Relaxed surfaces of Se9Be8ZnO37 (P1)

Miller indices refer to the conventional cell with roughly a = 8.4 Å, b = 8.6 Å, c = 11.2 Å, alpha = 74.3°, beta = 81.0°, gamma = 78.8°. A slab's termination, or an adsorbate's site, needn't be the most stable one. Unless it was free, the lattice is the bulk crystal's, which may come from another functional.

A (011) slab (16 Be, 74 O, 18 Se and 2 Zn atoms), relaxed in r2SCAN with the first 48 atoms held:
110
Lattice="8.3175 0 0 -0.1263 12.0261 0 0 0 28.8818" pbc="T T F"
O 1.42 2.179 11.238
O 4.161 10.35 11.279
O 0.865 4.768 11.418
O 7.032 6.268 11.501
O 6.282 8.822 11.465
O 6.239 0.196 11.641
O 3.706 7.818 11.74
O 6.696 3.746 11.941
O 3.35 3.989 11.877
O 0.478 8.298 12.039
O 1.362 11.67 12.003
Se 3.277 7.55 13.293
Be 3.411 4.632 13.356
Zn 6.364 0.796 13.461
Se 6.242 3.961 13.507
O 2.617 6.066 13.463
Be 0.641 8.809 13.59
Se 0.914 11.782 13.577
O 4.965 4.983 13.662
O 8.252 0.935 13.83
O 2.271 8.69 13.881
O 0.231 10.335 13.964
O 5.75 2.514 14.089
O 4.75 7.54 14.227
O 7.536 4.601 14.288
O 2.695 3.579 14.355
O 2.332 0.125 14.527
O 8.063 7.83 14.508
O 5.002 8.924 14.549
O 5.187 11.624 14.535
Se 2.245 3.668 15.931
Be 7.792 4.834 15.873
Be 2.312 0.724 16.063
Se 7.773 7.796 16.125
Be 5.041 8.928 16.135
Se 4.923 11.786 16.139
O 1.082 4.797 16.177
O 1.645 2.192 16.332
O 3.869 0.849 16.492
O 7.281 6.265 16.465
O 6.924 3.676 16.62
O 6.616 8.828 16.646
O 4.471 10.327 16.736
O 6.447 0.307 16.821
O 3.557 4.087 16.821
O 4.117 7.729 16.779
O 0.841 8.219 16.905
O 1.315 11.696 16.945
O 3.973 6.076 6.768
O 1.008 11.617 6.966
O 6.325 4.116 7.084
O 3.204 5.199 7.207
Se 3.336 7.859 8.521
Se 0.57 11.8 8.478
O 7.83 0.936 8.663
Se 6.129 3.967 8.655
Be 6.336 1.044 8.947
Be 3.406 5.04 8.931
O 2.127 8.993 8.866
O 5.661 2.413 9.085
O -0.101 10.407 9.142
Be 0.635 9.054 9.168
O 4.939 4.936 9.289
O 2.767 6.464 9.292
O 5.22 11.861 9.259
O 1.951 0.228 9.446
O 2.453 3.832 9.4
O 4.642 8.41 9.405
O 7.488 4.363 9.512
O 8.049 7.844 9.601
Se 4.74 11.815 10.845
Be 2.11 0.733 10.959
Se 2.011 3.684 10.978
Be 4.717 8.841 10.951
Be 7.595 4.773 11.051
O 3.723 0.906 11.204
Se 7.509 7.787 11.162
Se 6.511 3.707 18.216
Be 3.726 4.651 18.344
Be 6.538 0.741 18.398
Se 3.656 7.629 18.353
Be 0.932 8.666 18.474
Se 0.823 11.642 18.504
O 5.352 4.818 18.56
O 3.056 6.13 18.612
O 5.946 2.24 18.656
O 8.119 0.734 18.827
O 2.537 8.749 18.766
O 0.257 10.134 18.789
O 7.885 4.065 19.047
O 2.942 3.62 19.245
O 5.467 11.774 19.192
O 4.97 7.854 19.333
O 0.143 7.604 19.392
O 2.115 11.908 19.483
Be 5.329 8.917 20.406
Zn 0.01 5.111 20.531
Be 2.675 0.846 20.619
Se 5.162 11.616 20.821
Se 2.761 3.579 20.904
O 4.454 10.096 20.852
Se 8.055 7.957 20.995
O 6.729 8.949 21.011
O 1.947 2.12 21.072
O 4.051 0.615 21.236
O 1.655 4.729 21.354
O 7.488 6.476 21.514
O 4.127 3.728 21.704
O 0.935 8.594 21.818
O 6.42 11.859 21.754

A (100) slab (16 Be, 74 O, 18 Se and 2 Zn atoms), relaxed in r2SCAN with the first 54 atoms held:
110
Lattice="8.5244 0 0 3.0312 10.6989 0 0 0 30.0868" pbc="T T F"
Be 5.909 2.119 11.248
O 6.661 6.843 11.216
Se 10.364 10.17 11.18
O 4.321 1.842 11.475
O 5.655 9.284 11.57
O 2.168 4.586 11.84
O 9.076 9.523 11.963
Be 4.712 10.519 12.039
O 3.102 10.265 12.228
O 9.743 7.032 12.327
Se 6.119 7.903 12.339
O 6.513 2.47 12.709
Se 1.666 5.61 13.017
Be 8.968 8.292 13.022
O 4.792 7.353 13.131
O 5.279 4.753 13.264
O 7.365 8.144 13.384
O 2.2 0.24 13.559
O 8.874 5.039 13.812
Se 5.857 3.362 13.919
O 0.702 2.425 13.964
Be 4.511 5.993 13.979
O 2.889 5.783 14.097
O 9.703 8.548 14.442
Se 1.365 1.105 14.661
O 4.634 2.592 14.689
Be 8.632 3.74 14.747
O 7.044 3.647 15.017
O 5.858 0.304 15.07
O 0.228 0.224 15.434
O 5.092 6.12 15.496
Be 4.808 1.344 15.748
Se 9.131 9.492 15.661
O 2.46 1.695 15.882
O 4.111 8.52 16.008
O 3.424 0.638 16.07
O 9.364 3.741 16.194
O 7.718 8.953 16.28
Be 3.292 9.778 16.618
Se 4.513 7.087 16.692
O 8.756 6.213 16.836
O 10.248 9.467 16.872
O 5.515 1.838 17.164
O 3.19 6.439 17.417
Se 9.013 4.724 17.462
Zn 7.545 7.529 17.56
O 4.314 4.11 17.827
O 5.669 7.239 17.845
O 3.989 10.2 18.015
O 7.647 4.27 18.258
Se 4.818 2.655 18.398
Be 3.245 5.176 18.444
O 1.714 4.649 18.552
O 8.49 1.872 18.711
O 7.096 10.173 6.826
O 1.73 0.671 7.213
O 3.575 5.253 7.336
Se 7.55 8.61 7.318
Be 3.199 0.318 7.742
O 2.335 7.568 7.906
O 8.207 0.924 7.967
O 7.767 2.947 7.955
O 6.188 8.225 8.227
O 0.84 0.671 8.275
Se 2.965 6.134 8.512
O 8.656 9.004 8.567
O 7.116 5.315 8.765
Be 10.078 8.558 8.778
O 3.743 0.817 9.104
Se 7.396 3.795 9.316
O 1.636 5.511 9.299
Zn 5.931 6.72 9.387
O 2.678 3.172 9.713
O 4.047 6.509 9.714
O 10.902 9.242 9.927
O 6.034 3.282 10.108
Se 3.145 1.74 10.337
Be 1.602 4.295 10.322
O 8.608 3.744 10.444
O 6.853 0.923 10.605
O 1.82 1.032 10.991
O 3.506 1.906 19.045
Se 0.46 0.408 19.287
Be 7.545 3.061 19.327
O 8.04 7.586 19.42
O 5.957 2.774 19.588
O 7.189 10.086 19.699
O 2.316 7.607 19.821
O 3.735 5.533 19.928
Be 3.319 0.707 20.089
O 10.778 10.424 20.111
O 1.731 0.547 20.328
Se 7.72 8.749 20.513
O 8.159 3.44 20.778
Be 10.621 8.903 20.763
Se 3.234 6.752 21.034
O 9.053 9.06 21.408
O 6.481 8.257 21.501
O 4.026 1.187 21.589
O 7.271 5.787 21.772
Be 6.035 6.76 21.752
O 3.214 8.341 21.78
O 2.015 5.989 21.937
O 4.633 6.327 22.013
Se 7.586 4.204 22.115
O 2.764 3.384 22.226
Be 1.77 4.602 22.381
Se 4.048 2.442 22.625
O 6.368 3.446 22.872
O 8.936 4.22 23.085

A (-111) slab (24 Be, 111 O, 27 Se and 3 Zn atoms), relaxed in r2SCAN with the first 101 atoms held:
165
Lattice="12.0267 0 0 3.8061 12.4626 0 0 0 31.3375" pbc="T T F"
O 6.925 1.121 11.345
O 3.848 8.046 11.283
Be 10.98 5.117 11.508
O 9.508 0.618 11.588
Se 8.036 5.225 11.593
O 7.631 3.637 11.656
O 10.745 8.354 11.899
O 3.995 3.18 12.044
O 13.375 7.956 12.025
O 10.872 3.608 12.086
Be 11.001 0.339 12.152
Se 8.05 0.399 12.302
O 1.401 2.898 12.304
O 7.918 10.703 12.516
O 11.463 11.279 12.465
Be 2.879 7.86 12.56
O 14.864 11.276 12.686
O 11.58 6.017 12.753
Se 11.935 7.623 12.751
Be 2.806 2.807 13.118
Se 11.973 2.876 13.063
O 8.13 5.797 13.128
O 5.399 10.671 13.085
O 11.441 1.342 13.345
O 3.014 6.376 13.29
O 2.922 1.237 13.639
O 3.388 8.915 13.71
Se 3.88 10.482 13.672
O 8.077 1.047 13.81
O 5.643 6.368 13.816
Be 6.886 10.482 13.76
O 5.492 0.83 14.163
O 12.052 8.196 14.284
O 2.809 3.779 14.373
Be 7.085 5.804 14.364
Se 4.166 5.924 14.354
O 6.922 9.002 14.417
O 12.139 3.616 14.51
O 4.191 4.185 14.474
Se 3.967 0.623 14.737
Be 6.929 0.781 14.933
O 9.517 8.683 14.875
O 7.364 11.503 14.934
O 6.75 4.368 15.04
O 9.227 3.503 15.146
O 3.893 11.069 15.204
O 7.727 6.734 15.515
Se 8.015 8.349 15.452
Be 10.971 8.306 15.494
O 10.789 11.77 15.641
O 13.399 11.246 15.834
Se 7.785 3.44 15.915
O 3.901 6.496 15.86
Zn 10.952 3.395 16.006
O 7.159 1.929 16.058
O 3.936 1.347 16.212
O 10.818 6.884 16.273
Be 14.874 10.881 16.436
O 13.402 6.381 16.517
Se 11.929 10.989 16.521
O 11.525 9.4 16.585
O 10.833 1.655 16.827
O 1.436 1.257 16.954
O 7.889 8.943 16.972
O 14.766 9.372 17.014
Be 2.868 6.102 17.081
Se 11.943 6.163 17.23
O 5.294 8.662 17.233
O 8.005 4.004 17.445
O 11.55 4.579 17.393
Be 2.966 1.161 17.489
O 2.924 4.576 17.614
Se 12.023 0.923 17.679
O 15.474 11.781 17.682
O 5.487 3.972 18.014
Se 3.84 8.639 17.991
Be 6.699 8.57 18.047
O 12.023 11.56 18.057
O 6.908 12.139 18.219
O 3.308 7.105 18.274
O 3.475 2.216 18.639
Se 3.967 3.783 18.6
O 6.815 7 18.568
Be 6.973 3.782 18.689
O 11.971 6.81 18.739
O 9.536 12.131 18.744
O 9.386 6.593 19.092
O 12.14 1.496 19.212
O 7.01 2.302 19.346
O 6.703 9.542 19.301
Be 10.978 11.567 19.292
Se 8.059 11.687 19.283
O 4.005 9.379 19.439
O 8.084 9.948 19.402
Se 7.86 6.386 19.666
O 9.604 1.983 19.804
O 7.452 4.804 19.862
Be 10.822 6.544 19.862
O 10.644 10.131 19.969
O 3.98 4.369 20.132
O 13.121 9.267 20.075
O 6.92 2.771 6.891
O 9.573 2.973 7.299
O 11.045 5.823 7.823
Se 8.028 3.29 7.914
Be 10.698 2.447 8.155
O 1.589 5.182 8.304
O 10.925 0.914 8.402
O 7.923 4.805 8.46
Se 12.019 4.982 8.743
O 2.779 8.093 8.729
O 11.811 3.325 8.78
O 1.501 0.538 8.903
Be 2.764 4.833 9.202
O 8.104 2.299 9.311
O 5.425 7.736 9.285
O 3.481 10.978 9.295
Se 11.97 0.08 9.368
O 3.006 3.312 9.504
Se 3.836 7.471 9.726
Be 2.658 0.153 9.803
O 5.61 2.904 9.941
O 3.731 5.8 9.891
O 9.107 10.453 10.181
O 6.51 11.058 10.159
Be 6.556 7.453 10.271
O 12.047 5.409 10.358
O 3.778 0.996 10.461
Be 7.147 2.529 10.486
Se 4.118 2.627 10.502
O 6.837 6.037 10.803
O 11.965 0.68 10.926
O 9.499 5.538 10.934
O 7.349 8.615 10.987
Se 7.669 10.22 10.955
Zn 10.561 10.129 11.336
Se 8.117 1.651 20.352
O 7.797 0.053 20.473
Be 11.082 1.632 20.452
O 1.382 4.5 20.596
O 10.836 5.054 20.552
Zn 14.721 9.814 20.786
O 7.84 12.369 20.783
Se 11.67 9.241 20.939
O 11.107 7.695 20.98
Be 2.768 4.319 21.098
O 7.72 7.072 21.104
O 10.941 0.202 21.227
O 11.653 2.702 21.49
Se 11.966 4.33 21.495
O 5.275 12.048 21.454
Be 2.826 0.135 21.709
O 5.342 2.354 21.806
O 8.012 2.256 21.904
Se 3.821 12.056 22.322
O 11.875 9.845 22.4
O 3.42 10.448 22.394
Be 6.696 2.47 22.624
O 3.117 3.78 22.563
O 3.129 1.158 22.901
Se 4.082 2.491 22.86
O 12.176 4.877 22.971
O 0.144 0.306 23.732
O 6.352 2.646 24.111
O 4.949 2.731 24.385

A (010) slab (16 Be, 74 O, 18 Se and 2 Zn atoms), relaxed in r2SCAN with the first 50 atoms held:
110
Lattice="8.3175 0 0 -1.8069 10.9723 0 0 0 29.8401" pbc="T T F"
Se 1.562 1.119 11.242
O 2.262 4.535 11.579
O 6.271 0.509 11.777
Be 7.142 1.883 11.835
O 2.959 1.064 12.114
Se 2.754 5.997 12.123
O 0.381 1.686 12.236
O 3.545 9.053 12.192
O -0.793 5.144 12.494
Be -0.077 6.595 12.463
O 1.477 6.649 12.925
O 6.475 2.787 13.022
Se 4.029 10.423 12.952
O 4.049 5.945 13.131
O 0.219 10.039 13.413
O -0.871 7.583 13.507
Be 3.056 0.344 13.562
Se 7.075 4.149 13.719
O 2.794 10.967 13.885
O 5.308 10.193 13.957
O 3.437 3.691 14.234
Se -0.21 8.795 14.38
Be 4.305 5.05 14.461
O 0.07 3.86 14.659
O 5.912 4.818 14.66
O 2.481 1.249 14.776
O 1.262 8.16 15.065
Se 3.064 2.632 15.433
Be 5.471 9.527 15.447
O 4.575 8.184 15.468
O -1.217 9.243 15.583
O 3.794 5.71 15.862
O 7.999 1.738 16.199
Be 0.299 3.244 16.162
O 1.515 8.966 16.234
O 4.432 2.39 16.304
O 1.905 3.224 16.436
Se 4.285 7.071 16.641
O 5.061 10.403 16.751
O 0.629 6.581 17.079
O -0.386 4.128 17.34
Se 7.551 0.762 17.439
Be 1.554 7.901 17.41
O 5.671 6.859 17.502
O 3.128 7.484 17.721
O 3.506 0 18.041
Zn 4.557 1.609 18.053
Se 0.208 5.423 18.157
O 0.525 0.395 18.39
O 6.445 1.463 18.42
Se 1.473 4.926 7.128
O 6.516 10.726 7.316
O 3.273 10.309 7.351
O 2.171 7.867 7.653
O -0.538 10.875 7.781
Be 5.993 0.434 7.929
O 7.488 0.715 7.934
O 2.75 4.444 8.098
O 6.47 3.855 8.193
O 0.296 5.494 8.219
Se 2.611 9.197 8.413
Be 7.164 5.207 8.527
O 5.191 1.583 8.669
O -1.037 8.648 8.947
Be -0.198 10.062 9.122
O 6.292 6.217 9.302
O 1.411 9.936 9.283
Se 5.861 2.896 9.399
O 3.886 9.037 9.473
Zn 2.781 3.774 9.878
O 1.828 2.109 9.964
Se 6.859 7.567 10.087
O 4.712 3.649 10.269
O 7.138 2.556 10.365
O -0.708 10.646 10.607
O 3.205 6.888 10.816
Be 4.064 8.278 10.854
O -0.126 7.165 10.956
O 5.68 8.056 11.105
O 0.918 8.54 18.763
O 4.062 3.28 18.992
O 1.485 4.994 19.098
Be 5.927 6.626 19.074
O -0.955 5.893 19.217
Se 1.458 9.984 19.324
O 5.995 8.143 19.672
O 4.726 5.795 19.78
Be 0.716 0.376 20.034
O 2.886 9.72 20.082
Se 4.326 4.281 20.25
O 0.342 10.583 20.364
O 0.68 1.907 20.473
Be 1.522 5.018 20.734
O 6.105 10.499 20.858
Se 5.963 8.886 21.131
O 5.547 3.743 21.22
O 2.977 4.435 21.173
O 1.453 6.668 21.17
O 4.977 1.148 21.45
O 0.406 4.261 21.577
Be 3.192 9.645 21.656
Be 5.918 2.322 21.759
O 4.518 8.657 21.888
Se 0.474 2.633 21.957
O -1.173 8.277 22.139
O 5.277 0.093 22.301
Se 0.921 7.553 22.437
O 7.263 2.243 22.491
O 1.862 8.887 22.456
O 1.554 2.254 23.058
